Relaxed structures from a DFT study of O2 adsorbed on Si0.5Ge0.5(100), with OH on each dimer's Si and H on its Ge, on alternate sides of the row

They can include metastable forms and reference structures, such as a clean host or a free molecule. Learned potentials proposed many of the starting structures, and made any amorphous part.

A slab (Ge28H24O6Si28, net moment 1 μB), relaxed in r2SCAN+rVV10 with the first 32 atoms held:
86
Lattice="11.0667 0 0 0 11.0667 0 0 0 28" pbc="T T F"
H 3.598 0.842 5.015
H 9.121 0.841 5.006
H 4.704 1.916 5.021
H 10.257 1.954 5.036
H 0.807 3.582 5.037
H 6.372 3.599 5.017
H 1.93 4.685 5.029
H 7.483 4.721 5.046
H 9.133 6.326 5.044
H 3.584 6.371 5
H 4.724 7.489 5.036
H 10.237 7.505 5.044
H 0.831 9.102 5.049
H 6.342 9.119 5.042
H 1.928 10.234 5.017
H 7.467 10.225 5.018
Ge 2.767 0 5.959
Ge 8.3 0 5.959
Si 0 2.767 5.959
Ge 5.533 2.767 5.959
Ge 2.767 5.533 5.959
Si 8.3 5.533 5.959
Si 0 8.3 5.959
Si 5.533 8.3 5.959
Si 1.383 1.383 7.343
Ge 6.917 1.383 7.343
Si 4.15 4.15 7.343
Ge 9.683 4.15 7.343
Si 1.383 6.917 7.343
Si 6.917 6.917 7.343
Ge 4.15 9.683 7.343
Ge 9.683 9.683 7.343
Si 2.718 2.81 8.673
Si 0.047 5.529 8.71
Ge 5.541 5.527 8.709
Si 8.255 8.299 8.686
Si 5.55 11.046 8.716
Ge 0.042 0.02 8.755
Ge 8.326 2.727 8.778
Ge 2.742 8.286 8.755
Ge 4.105 1.379 9.991
Ge 9.674 6.942 10.024
Si 1.361 4.135 10.136
Si 6.926 4.149 10.064
Si 1.407 9.706 10.149
Si 9.731 1.361 10.175
Ge 4.178 6.924 10.197
Ge 6.907 9.659 10.171
Si 8.302 5.513 11.342
Si 2.831 0.001 11.449
Ge 5.487 2.785 11.369
Si 0.016 2.732 11.525
Ge 10.961 8.428 11.471
Ge 2.719 5.541 11.579
Si 5.547 8.276 11.64
Ge 8.407 11.015 11.582
Si 1.383 1.265 12.809
Ge 6.9 1.484 12.842
Ge 9.664 4.197 12.823
Si 7.004 6.788 12.812
Ge 1.274 7.036 12.937
Si 4.143 9.73 12.923
Ge 4.192 4.106 12.975
Si 9.381 9.823 13.519
Ge 7.798 3.331 14.139
Si 6.067 5.075 14.12
Si 10.588 5.953 14.127
Ge 2.793 2.57 14.215
Ge 8.806 7.585 14.186
Ge 2.24 8.911 14.172
Si 0.457 10.643 14.216
Si 5.746 10.968 14.159
O 6.978 9.844 14.414
O 8.283 10.551 14.67
H 1.99 3.314 15.306
O 5.107 0.421 15.582
H 8.188 2.924 15.569
O 10.958 5.369 15.633
O 5.624 5.554 15.642
H 8.312 7.676 15.648
H 2.607 8.526 15.618
O 0.261 0.124 15.768
H 0.966 0.662 16.14
H 5.657 0.996 16.123
H 6.189 6.212 16.058
H 0.371 5.956 16.223

A slab (Ge28H24O6Si28, net moment 1 μB), relaxed in r2SCAN+rVV10 with the first 32 atoms held:
86
Lattice="11.0667 0 0 0 11.0667 0 0 0 28" pbc="T T F"
H 3.598 0.842 5.015
H 9.121 0.841 5.006
H 4.704 1.916 5.021
H 10.257 1.954 5.036
H 0.807 3.582 5.037
H 6.372 3.599 5.017
H 1.93 4.685 5.029
H 7.483 4.721 5.046
H 9.133 6.326 5.044
H 3.584 6.371 5
H 4.724 7.489 5.036
H 10.237 7.505 5.044
H 0.831 9.102 5.049
H 6.342 9.119 5.042
H 1.928 10.234 5.017
H 7.467 10.225 5.018
Ge 2.767 0 5.959
Ge 8.3 0 5.959
Si 0 2.767 5.959
Ge 5.533 2.767 5.959
Ge 2.767 5.533 5.959
Si 8.3 5.533 5.959
Si 0 8.3 5.959
Si 5.533 8.3 5.959
Si 1.383 1.383 7.343
Ge 6.917 1.383 7.343
Si 4.15 4.15 7.343
Ge 9.683 4.15 7.343
Si 1.383 6.917 7.343
Si 6.917 6.917 7.343
Ge 4.15 9.683 7.343
Ge 9.683 9.683 7.343
Si 2.718 2.81 8.673
Si 0.047 5.528 8.71
Ge 5.541 5.526 8.708
Si 8.255 8.3 8.685
Si 5.551 11.045 8.716
Ge 0.042 0.021 8.756
Ge 8.327 2.726 8.78
Ge 2.742 8.285 8.756
Ge 4.104 1.378 9.988
Ge 9.672 6.941 10.021
Si 1.362 4.134 10.136
Si 6.927 4.15 10.063
Si 9.731 1.359 10.18
Ge 4.179 6.922 10.196
Si 1.409 9.708 10.15
Ge 6.907 9.658 10.171
Si 8.303 5.513 11.343
Ge 5.492 2.779 11.364
Si 0.015 2.736 11.527
Ge 10.964 8.423 11.465
Si 2.838 11.065 11.45
Ge 2.715 5.544 11.581
Si 5.546 8.274 11.637
Ge 8.408 11.009 11.587
Si 1.383 1.259 12.805
Ge 6.902 1.487 12.843
Ge 9.661 4.2 12.827
Si 7.003 6.789 12.811
Ge 1.272 7.039 12.943
Si 4.157 9.733 12.922
Ge 4.204 4.111 12.963
Si 9.365 9.834 13.541
Ge 7.801 3.327 14.148
Si 6.073 5.074 14.122
Si 10.581 5.96 14.129
Ge 2.736 2.635 14.207
Ge 8.798 7.591 14.188
Ge 2.247 8.915 14.168
Si 0.456 10.641 14.218
Si 5.751 10.987 14.181
O 6.968 9.865 14.471
O 8.282 10.568 14.694
H 1.859 3.456 15.178
O 5.217 0.452 15.637
H 4.569 1.17 15.609
H 8.198 2.921 15.572
O 10.941 5.378 15.637
O 5.605 5.554 15.635
H 8.305 7.674 15.65
H 2.609 8.533 15.616
O 0.261 0.124 15.769
H 0.955 0.674 16.142
H 6.179 6.185 16.08
H 0.256 5.993 16.269

A slab (Ge28H24O6Si28), relaxed in r2SCAN+rVV10 with the first 32 atoms held:
86
Lattice="11.0667 0 0 0 11.0667 0 0 0 28" pbc="T T F"
H 3.598 0.842 5.015
H 9.121 0.841 5.006
H 4.704 1.916 5.021
H 10.257 1.954 5.036
H 0.807 3.582 5.037
H 6.372 3.599 5.017
H 1.93 4.685 5.029
H 7.483 4.721 5.046
H 9.133 6.326 5.044
H 3.584 6.371 5
H 4.724 7.489 5.036
H 10.237 7.505 5.044
H 0.831 9.102 5.049
H 6.342 9.119 5.042
H 1.928 10.234 5.017
H 7.467 10.225 5.018
Ge 2.767 0 5.959
Ge 8.3 0 5.959
Si 0 2.767 5.959
Ge 5.533 2.767 5.959
Ge 2.767 5.533 5.959
Si 8.3 5.533 5.959
Si 0 8.3 5.959
Si 5.533 8.3 5.959
Si 1.383 1.383 7.343
Ge 6.917 1.383 7.343
Si 4.15 4.15 7.343
Ge 9.683 4.15 7.343
Si 1.383 6.917 7.343
Si 6.917 6.917 7.343
Ge 4.15 9.683 7.343
Ge 9.683 9.683 7.343
Si 2.723 2.806 8.679
Si 0.072 5.498 8.697
Ge 5.545 5.523 8.711
Si 8.243 8.32 8.681
Si 5.552 11.048 8.722
Ge 0.02 0.036 8.755
Ge 8.326 2.721 8.788
Ge 2.759 8.266 8.76
Ge 4.114 1.382 9.997
Ge 9.617 6.88 9.97
Si 1.371 4.131 10.148
Si 6.911 4.132 10.068
Si 1.454 9.779 10.13
Si 9.737 1.378 10.199
Ge 4.184 6.91 10.207
Ge 6.908 9.668 10.186
Ge 0.185 8.122 11.22
Ge 5.474 2.788 11.402
Si 8.283 5.485 11.359
Si 2.842 0.046 11.496
Si 0.042 2.724 11.546
Ge 2.781 5.485 11.598
Si 5.543 8.28 11.638
Ge 8.413 11.022 11.605
Ge 9.663 4.183 12.826
Si 6.99 6.79 12.808
Si 1.466 1.374 12.871
Ge 6.897 1.486 12.852
Si 4.167 9.747 12.93
Ge 1.35 6.982 12.989
Ge 4.134 4.006 13.058
Si 9.324 9.939 13.621
Ge 7.786 3.337 14.15
Si 6.026 5.066 14.105
Si 10.569 5.965 14.101
Ge 8.822 7.629 14.111
Ge 2.231 8.957 14.147
Si 0.475 10.729 14.195
Si 5.746 10.999 14.215
Ge 2.846 2.501 14.534
O 6.965 9.867 14.486
O 8.254 10.594 14.785
H 1.766 3.566 14.927
H 4.509 1.106 15.635
H 8.204 2.928 15.566
O 10.883 5.441 15.633
O 5.587 5.566 15.62
H 8.382 7.75 15.586
H 2.554 8.539 15.593
O 5.238 0.453 15.669
O 0.282 0.153 15.764
H 0.951 0.753 16.113
H 6.198 6.143 16.087
H 0.218 6.054 16.253

A slab (Ge28H24O6Si28), relaxed in r2SCAN+rVV10 with the first 32 atoms held:
86
Lattice="11.0667 0 0 0 11.0667 0 0 0 28" pbc="T T F"
H 3.598 0.842 5.015
H 9.121 0.841 5.006
H 4.704 1.916 5.021
H 10.257 1.954 5.036
H 0.807 3.582 5.037
H 6.372 3.599 5.017
H 1.93 4.685 5.029
H 7.483 4.721 5.046
H 9.133 6.326 5.044
H 3.584 6.371 5
H 4.724 7.489 5.036
H 10.237 7.505 5.044
H 0.831 9.102 5.049
H 6.342 9.119 5.042
H 1.928 10.234 5.017
H 7.467 10.225 5.018
Ge 2.767 0 5.959
Ge 8.3 0 5.959
Si 0 2.767 5.959
Ge 5.533 2.767 5.959
Ge 2.767 5.533 5.959
Si 8.3 5.533 5.959
Si 0 8.3 5.959
Si 5.533 8.3 5.959
Si 1.383 1.383 7.343
Ge 6.917 1.383 7.343
Si 4.15 4.15 7.343
Ge 9.683 4.15 7.343
Si 1.383 6.917 7.343
Si 6.917 6.917 7.343
Ge 4.15 9.683 7.343
Ge 9.683 9.683 7.343
Si 5.536 0.005 8.692
Si 2.722 2.813 8.68
Si 0.043 5.518 8.728
Ge 5.538 5.527 8.722
Ge 2.76 8.265 8.738
Si 8.268 8.286 8.679
Ge 0.002 0.042 8.759
Ge 8.327 2.748 8.791
Ge 4.112 1.39 9.993
Ge 9.627 6.88 10.039
Si 1.398 9.683 10.046
Si 6.916 4.153 10.082
Ge 6.927 9.703 10.083
Si 9.722 1.409 10.216
Si 1.394 4.146 10.161
Ge 4.179 6.914 10.221
Si 2.753 11.053 11.348
Ge 5.549 2.744 11.397
Si 8.196 5.536 11.447
Ge 0.008 8.297 11.368
Si 5.535 8.407 11.535
Si 0.021 2.791 11.572
Ge 8.365 11.023 11.58
Ge 2.789 5.487 11.673
Si 1.416 1.281 12.784
Si 7.011 7.098 12.819
Si 4.068 9.761 12.818
Ge 6.845 1.325 12.897
Ge 9.606 4.227 12.89
Si 9.809 9.615 12.885
Ge 4.262 4.014 13.022
Ge 1.296 6.959 12.952
O 5.745 6.649 13.85
Si 4.987 0.407 14.113
Ge 3.219 2.103 14.097
Ge 8.845 7.847 14.145
Ge 2.257 8.878 14.113
Si 0.497 10.606 14.061
Ge 7.939 3.036 14.22
Si 10.51 6.046 14.165
Si 5.953 4.301 14.728
O 6.223 5.923 15.059
H 2.785 2.426 15.546
H 8.522 2.481 15.529
H 8.409 8.255 15.555
H 2.672 8.559 15.559
O 0.007 11.045 15.585
O 10.841 5.509 15.698
O 5.354 10.986 15.651
H 0.572 0.599 16.053
O 5.508 3.585 16.148
H 5.705 0.606 16.226
H 0.005 6.175 16.351
H 4.663 3.848 16.526

A slab (Ge28H24O6Si28, net moment 2 μB), relaxed in r2SCAN+rVV10 with the first 32 atoms held:
86
Lattice="11.0667 0 0 0 11.0667 0 0 0 28" pbc="T T F"
H 3.598 0.842 5.015
H 9.121 0.841 5.006
H 4.704 1.916 5.021
H 10.257 1.954 5.036
H 0.807 3.582 5.037
H 6.372 3.599 5.017
H 1.93 4.685 5.029
H 7.483 4.721 5.046
H 9.133 6.326 5.044
H 3.584 6.371 5
H 4.724 7.489 5.036
H 10.237 7.505 5.044
H 0.831 9.102 5.049
H 6.342 9.119 5.042
H 1.928 10.234 5.017
H 7.467 10.225 5.018
Ge 2.767 0 5.959
Ge 8.3 0 5.959
Si 0 2.767 5.959
Ge 5.533 2.767 5.959
Ge 2.767 5.533 5.959
Si 8.3 5.533 5.959
Si 0 8.3 5.959
Si 5.533 8.3 5.959
Si 1.383 1.383 7.343
Ge 6.917 1.383 7.343
Si 4.15 4.15 7.343
Ge 9.683 4.15 7.343
Si 1.383 6.917 7.343
Si 6.917 6.917 7.343
Ge 4.15 9.683 7.343
Ge 9.683 9.683 7.343
Si 2.723 2.81 8.674
Si 0.05 5.516 8.703
Ge 5.535 5.53 8.721
Ge 2.754 8.275 8.742
Si 8.258 8.305 8.688
Si 5.546 11.053 8.715
Ge 0.002 0.04 8.761
Ge 8.333 2.738 8.786
Ge 4.115 1.391 9.99
Ge 9.666 6.905 9.988
Si 1.368 4.133 10.132
Si 6.934 4.159 10.062
Si 1.398 9.694 10.062
Si 9.719 1.396 10.223
Ge 4.16 6.912 10.219
Ge 6.904 9.67 10.162
Ge 5.53 2.782 11.381
Si 8.287 5.537 11.354
Ge 11.055 8.32 11.381
Si 2.772 11.054 11.359
Si 0.039 2.767 11.567
Ge 2.724 5.494 11.624
Si 5.535 8.305 11.625
Ge 8.339 11.062 11.624
Si 1.45 1.289 12.811
Ge 9.647 4.236 12.849
Si 6.982 6.84 12.821
Si 4.082 9.758 12.834
Ge 6.835 1.43 12.931
Si 9.765 9.616 12.915
Ge 4.216 4.087 12.974
Ge 1.287 6.977 12.958
Si 5.011 0.424 14.111
Ge 3.265 2.156 14.134
Ge 7.782 3.325 14.142
Si 6.068 5.088 14.12
Ge 8.774 7.791 14.11
Ge 2.258 8.89 14.125
Si 0.487 10.604 14.078
Si 10.494 6.062 14.157
H 8.34 8.144 15.543
H 2.828 2.471 15.581
H 8.181 2.985 15.591
H 2.661 8.568 15.573
O 5.38 10.933 15.629
O 0 11.045 15.603
O 5.651 5.543 15.66
O 10.725 5.698 15.755
O 2.644 5.405 15.869
H 0.421 5.152 15.966
H 6.246 6.156 16.101
H 0.654 0.417 16.153
H 5.939 0.429 16.172
O 2.966 6.042 16.842
